Relaxed surfaces of Ba2PIO4 (Pbcm)

Miller indices refer to the conventional cell with roughly a = 6.8 Å, b = 7.8 Å, c = 12.1 Å. A slab's termination, or an adsorbate's site, needn't be the most stable one. Unless it was free, the lattice is the bulk crystal's, which may come from another functional.

A (010) slab (16 Ba, 8 I, 32 O and 8 P atoms), relaxed in r2SCAN+rVV10:
64
Lattice="6.8433 0 0 0 11.9321 0 0 0 31.8256" pbc="T T F"
I 2.26 2.983 7.863
Ba 5.708 2.983 8.64
O 4.961 0.461 9.058
O 4.961 5.505 9.058
O 0.077 7.021 9.863
O 0.077 10.877 9.863
Ba 2.496 0.087 10.212
P 5.933 0.083 10.195
Ba 2.496 5.879 10.212
P 5.933 5.883 10.195
O 6.811 1.345 10.476
O 6.811 4.621 10.476
O 5.06 6.327 11.399
O 5.06 11.571 11.399
Ba 6.273 8.949 11.558
I 4.028 2.983 11.837
I 2.855 8.949 12.137
Ba 0.672 2.983 12.439
O 1.785 0.363 12.789
O 1.785 5.604 12.789
O 6.818 7.227 13.687
O 6.818 10.671 13.687
P 0.881 5.998 13.981
Ba 4.324 6.019 13.993
P 0.881 11.9 13.981
Ba 4.324 11.879 13.993
O 6.78 1.168 14.279
O 6.78 4.798 14.279
O 1.8 6.369 15.166
O 1.8 11.529 15.166
Ba 0.728 8.949 15.573
I 2.733 2.983 15.653
I 4.11 8.949 16.173
Ba 6.115 2.983 16.252
O 5.043 0.403 16.659
O 5.043 5.563 16.659
O 0.063 7.134 17.547
O 0.063 10.764 17.547
P 5.962 0.032 17.845
Ba 2.519 0.053 17.832
Ba 2.519 5.913 17.832
P 5.962 5.934 17.845
O 0.025 1.261 18.138
O 0.025 4.705 18.138
O 5.058 6.329 19.036
O 5.058 11.57 19.036
Ba 6.172 8.949 19.387
I 3.989 2.983 19.688
I 2.815 8.949 19.989
Ba 0.57 2.983 20.267
O 1.783 0.361 20.426
O 1.783 5.605 20.426
O 0.033 7.311 21.349
O 0.033 10.587 21.349
P 0.91 6.049 21.631
Ba 4.347 6.053 21.613
P 0.91 11.849 21.631
Ba 4.347 11.845 21.613
O 6.766 1.055 21.963
O 6.766 4.911 21.963
O 1.882 6.427 22.767
O 1.882 11.471 22.767
Ba 1.136 8.949 23.186
I 4.583 8.949 23.963

A (100) slab (16 Ba, 8 I, 32 O and 8 P atoms), relaxed in r2SCAN+rVV10:
64
Lattice="7.7043 0 0 0 11.9321 0 0 0 30.8206" pbc="T T F"
I 1.774 2.983 8.143
I 2.078 8.949 8.143
Ba 1.926 0 9.622
Ba 1.926 5.966 9.622
O 7.023 0.333 10.235
O 7.023 5.633 10.235
O 4.533 6.299 10.235
O 4.533 11.599 10.235
P 5.778 0 11.068
P 5.778 5.966 11.068
Ba 7.388 2.983 11.152
Ba 4.169 8.949 11.152
O 1.665 1.22 11.981
O 5.511 1.24 12.001
O 1.665 4.746 11.981
O 5.511 4.726 12.001
O 2.187 7.186 11.981
O 6.045 7.206 12.001
O 2.187 10.712 11.981
O 6.045 10.692 12.001
Ba 3.543 2.983 12.732
Ba 0.31 8.949 12.732
P 1.926 0 12.916
P 1.926 5.966 12.916
O 3.122 0.372 13.814
O 3.122 5.594 13.814
O 0.73 6.338 13.814
O 0.73 11.56 13.814
Ba 5.778 0 14.482
Ba 5.778 5.966 14.482
I 0.25 2.983 14.702
I 3.602 8.949 14.702
I 4.103 2.983 16.119
I 7.454 8.949 16.119
Ba 1.926 0 16.339
Ba 1.926 5.966 16.339
O 6.975 0.372 17.006
O 6.975 5.594 17.006
O 4.582 6.338 17.006
O 4.582 11.56 17.006
P 5.778 0 17.905
P 5.778 5.966 17.905
Ba 7.395 2.983 18.089
Ba 4.162 8.949 18.089
O 1.659 1.24 18.819
O 5.517 1.22 18.84
O 1.659 4.726 18.819
O 5.517 4.746 18.84
O 2.193 7.206 18.819
O 6.04 7.186 18.84
O 2.193 10.692 18.819
O 6.04 10.712 18.84
Ba 3.536 2.983 19.668
Ba 0.316 8.949 19.668
P 1.926 0 19.753
P 1.926 5.966 19.753
O 3.171 0.333 20.586
O 3.171 5.633 20.586
O 0.681 6.299 20.586
O 0.681 11.599 20.586
Ba 5.778 0 21.198
Ba 5.778 5.966 21.198
I 5.627 2.983 22.678
I 5.93 8.949 22.678

A (011) slab (16 Ba, 8 I, 32 O and 8 P atoms), relaxed in r2SCAN+rVV10:
64
Lattice="6.8433 0 0 0 14.2032 0 0 0 27.9134" pbc="T T F"
O 1.798 4.793 8.04
O 0.467 12.98 8.262
O 5.34 11.278 8.375
I 2.748 8.606 8.632
O 6.62 6.246 8.72
Ba 6.742 1.25 8.859
I 3.34 1.663 8.945
P 0.784 5.143 9.11
P 6.32 12.174 9.145
Ba 4.145 5.201 9.221
Ba 2.894 12.196 9.165
Ba 6.16 8.79 9.323
O 6.736 3.889 9.516
O 0.365 11.241 10.029
O 5.48 13.202 9.957
O 1.603 5.53 10.4
O 4.996 6.985 11.172
O 0.072 1.145 11.424
O 1.903 13.533 11.478
O 0.014 8.483 11.906
Ba 0.628 3.66 12.089
I 4.175 10.713 12.096
P 0.985 0.245 12.318
Ba 4.413 0.255 12.3
Ba 2.482 7.321 12.316
P 5.918 7.333 12.366
I 4.016 3.914 12.602
Ba 0.799 11.035 12.597
O 6.839 6.165 12.817
O 1.862 1.194 13.157
O 0.036 13.566 13.174
O 5.014 7.686 13.568
O 1.829 9.03 14.345
O 6.807 3.15 14.74
O 4.981 1.319 14.756
O 0.004 10.552 15.096
Ba 6.044 5.681 15.317
I 2.827 12.803 15.311
P 0.926 9.384 15.548
Ba 2.431 2.259 15.614
P 5.858 2.268 15.595
Ba 4.361 9.395 15.598
I 2.668 6.004 15.817
Ba 6.215 13.056 15.824
O 6.829 8.233 16.007
O 4.941 3.184 16.435
O 6.771 1.368 16.489
O 1.847 9.732 16.741
O 5.24 11.187 17.513
O 6.478 5.476 17.884
O 1.363 3.514 17.956
O 0.107 12.827 18.397
Ba 0.683 7.926 18.59
Ba 3.95 4.521 18.748
Ba 2.698 11.515 18.693
P 0.523 4.543 18.768
P 6.06 11.573 18.803
I 3.503 0.851 18.969
Ba 0.102 1.263 19.054
O 0.223 10.47 19.193
I 4.095 8.11 19.282
O 1.503 5.439 19.538
O 6.377 3.737 19.652
O 5.046 11.924 19.873

A (021) slab (24 Ba, 12 I, 48 O and 12 P atoms), relaxed in r2SCAN+rVV10 with the first 44 atoms held:
96
Lattice="6.8433 0 0 0 25.077 0 0 0 29.2955" pbc="T T F"
I 4.089 12.161 12.192
I 2.755 24.7 12.192
O 6.771 4.2 12.7
O 0.072 16.738 12.7
P 0.859 2.959 12.815
Ba 4.295 2.959 12.815
Ba 2.548 15.497 12.815
P 5.984 15.497 12.815
O 6.771 1.718 12.93
O 0.072 14.256 12.93
I 2.755 6.294 13.438
I 4.089 18.833 13.438
O 5.075 9.103 13.625
O 1.768 21.641 13.625
O 0.072 10.894 14.015
O 6.771 23.432 14.015
O 1.768 2.975 14.064
Ba 6.129 6.493 14.052
O 5.075 15.514 14.064
Ba 0.715 19.031 14.052
Ba 2.548 9.82 14.648
P 5.984 9.82 14.648
P 0.859 22.358 14.648
Ba 4.295 22.358 14.648
Ba 0.715 0.608 15.244
O 5.075 4.126 15.232
Ba 6.129 13.147 15.244
O 1.768 16.664 15.232
O 0.072 8.746 15.28
O 6.771 21.284 15.28
O 5.075 10.537 15.671
O 1.768 23.075 15.671
I 4.089 0.806 15.858
I 2.755 13.345 15.858
O 0.072 5.383 16.366
O 6.771 17.922 16.366
Ba 2.548 4.142 16.481
P 5.984 4.142 16.481
P 0.859 16.681 16.481
Ba 4.295 16.681 16.481
O 0.072 2.901 16.596
O 6.771 15.44 16.596
I 4.089 7.478 17.104
I 2.755 20.016 17.104
O 1.933 14.271 8.081
O 6.826 15.643 9.079
P 0.906 14.402 9.194
Ba 4.304 14.385 9.218
O 6.757 13.194 9.303
I 2.731 17.845 9.582
I 4.552 4.96 9.746
O 5.175 20.462 9.994
O 1.886 7.845 10.104
Ba 6.141 17.77 10.314
O 6.797 9.57 10.421
O 0.245 22.177 10.413
Ba 1.099 5.337 10.464
O 1.754 14.398 10.532
Ba 2.688 21.063 11.039
P 6.112 21.116 11.002
P 0.925 8.572 11.072
Ba 4.359 8.669 11.068
Ba 0.647 12.004 11.428
O 1.77 2.968 11.576
O 5.059 15.497 11.572
O 0.168 20.021 11.638
Ba 6.296 24.263 11.619
O 0.022 7.454 11.71
O 5.213 21.89 12.031
O 1.817 9.328 12.092
O 5.026 22.85 17.204
O 1.63 10.287 17.265
O 6.821 24.724 17.586
O 5.073 4.133 17.719
Ba 0.547 7.915 17.676
O 6.675 12.157 17.658
O 1.784 16.681 17.724
Ba 6.197 20.174 17.867
Ba 2.484 23.509 18.227
P 5.918 23.606 18.223
P 0.732 11.062 18.294
Ba 4.155 11.115 18.257
Ba 5.744 1.764 18.831
O 5.089 17.78 18.764
O 6.598 10 18.882
O 0.046 22.608 18.875
Ba 0.702 14.408 18.981
O 4.957 24.333 19.191
O 1.668 11.716 19.301
I 2.291 2.141 19.549
I 4.112 14.333 19.713
O 0.086 18.984 19.993
Ba 2.539 17.793 20.078
P 5.937 17.776 20.101
O 0.017 16.535 20.216
O 4.911 17.907 21.214

A (001) slab (8 Ba, 4 I, 16 O and 4 P atoms), relaxed in r2SCAN+rVV10:
32
Lattice="6.8433 0 0 0 7.7043 0 0 0 27.7321" pbc="T T F"
I 3.146 3.864 7.577
Ba 6.556 4.009 8.268
O 6.767 1.993 9.661
O 0.082 6.031 9.688
O 5.141 4.543 10.548
O 1.913 0.72 10.635
Ba 2.516 5.843 10.84
P 0.897 1.847 10.857
Ba 4.317 1.944 10.922
P 5.983 5.802 10.892
O 1.699 3.164 11.085
O 5.015 6.971 11.169
O 6.837 1.62 12.116
O 0.051 5.6 12.14
Ba 0.708 3.549 13.805
I 4.062 4.178 13.809
I 2.781 0.326 13.923
Ba 6.136 7.401 13.928
O 6.793 1.748 15.593
O 0.006 5.472 15.616
O 1.829 3.119 16.563
O 5.144 7.016 16.647
P 0.861 1.95 16.84
Ba 2.527 5.796 16.811
Ba 4.327 1.991 16.892
P 5.947 5.699 16.875
O 4.93 4.572 17.097
O 1.702 0.69 17.184
O 6.761 2.179 18.044
O 0.076 5.845 18.071
Ba 0.288 0.156 19.464
I 3.698 0.012 20.156

A (010) slab (24 Ba, 12 I, 48 O and 12 P atoms), relaxed in r2SCAN+rVV10 with the first 40 atoms held:
96
Lattice="6.8433 0 0 0 11.9321 0 0 0 39.5299" pbc="T T F"
O 1.768 6.334 15.18
O 1.768 11.564 15.18
I 2.755 2.983 15.604
Ba 0.715 8.949 15.576
Ba 6.129 2.983 16.25
I 4.089 8.949 16.221
O 5.075 0.368 16.645
O 5.075 5.598 16.645
O 0.072 7.182 17.567
O 0.072 10.716 17.567
Ba 2.548 0 17.839
P 5.984 0 17.839
Ba 2.548 5.966 17.839
P 5.984 5.966 17.839
O 0.072 1.216 18.111
O 0.072 4.75 18.111
O 5.075 6.334 19.032
O 5.075 11.564 19.032
Ba 6.129 8.949 19.428
I 4.089 2.983 19.456
Ba 0.715 2.983 20.102
I 2.755 8.949 20.073
O 1.768 0.368 20.497
O 1.768 5.598 20.497
O 6.771 7.182 21.419
O 6.771 10.716 21.419
P 0.859 0 21.691
Ba 4.295 0 21.691
P 0.859 5.966 21.691
Ba 4.295 5.966 21.691
O 6.771 1.216 21.963
O 6.771 4.75 21.963
O 1.768 6.334 22.885
O 1.768 11.564 22.885
I 2.755 2.983 23.309
Ba 0.715 8.949 23.28
I 4.089 8.949 23.926
Ba 6.129 2.983 23.954
O 5.075 0.368 24.35
O 5.075 5.598 24.35
I 2.247 2.983 7.854
Ba 5.694 2.983 8.633
O 4.95 0.455 9.052
O 4.95 5.511 9.052
O 0.066 7.027 9.859
O 0.066 10.871 9.859
Ba 2.485 0.084 10.209
P 5.922 0.078 10.189
Ba 2.485 5.882 10.209
P 5.922 5.888 10.189
O 6.802 1.341 10.464
O 6.802 4.625 10.464
O 5.051 6.329 11.395
O 5.051 11.569 11.395
Ba 6.265 8.949 11.563
I 4.013 2.983 11.808
I 2.847 8.949 12.166
Ba 0.661 2.983 12.423
O 1.768 0.36 12.79
O 1.768 5.606 12.79
O 6.799 7.22 13.697
O 6.799 10.678 13.697
P 0.858 5.986 13.982
Ba 4.307 6.01 13.99
P 0.858 11.912 13.982
Ba 4.307 11.888 13.99
O 6.755 1.183 14.258
O 6.755 4.783 14.258
O 0.089 7.149 25.272
O 0.089 10.749 25.272
Ba 2.536 0.044 25.539
P 5.985 0.02 25.548
Ba 2.536 5.922 25.539
P 5.985 5.946 25.548
O 0.044 1.254 25.833
O 0.044 4.712 25.833
O 5.075 6.326 26.74
O 5.075 11.572 26.74
Ba 6.183 8.949 27.107
I 3.996 2.983 27.364
I 2.83 8.949 27.722
Ba 0.579 2.983 27.967
O 1.793 0.363 28.135
O 1.793 5.603 28.135
O 0.042 7.307 29.065
O 0.042 10.591 29.065
P 0.921 6.045 29.341
Ba 4.358 6.05 29.321
Ba 4.358 11.848 29.321
P 0.921 11.854 29.341
O 6.778 1.061 29.671
O 6.778 4.905 29.671
O 1.894 6.421 30.478
O 1.894 11.477 30.478
Ba 1.15 8.949 30.897
I 4.596 8.949 31.676
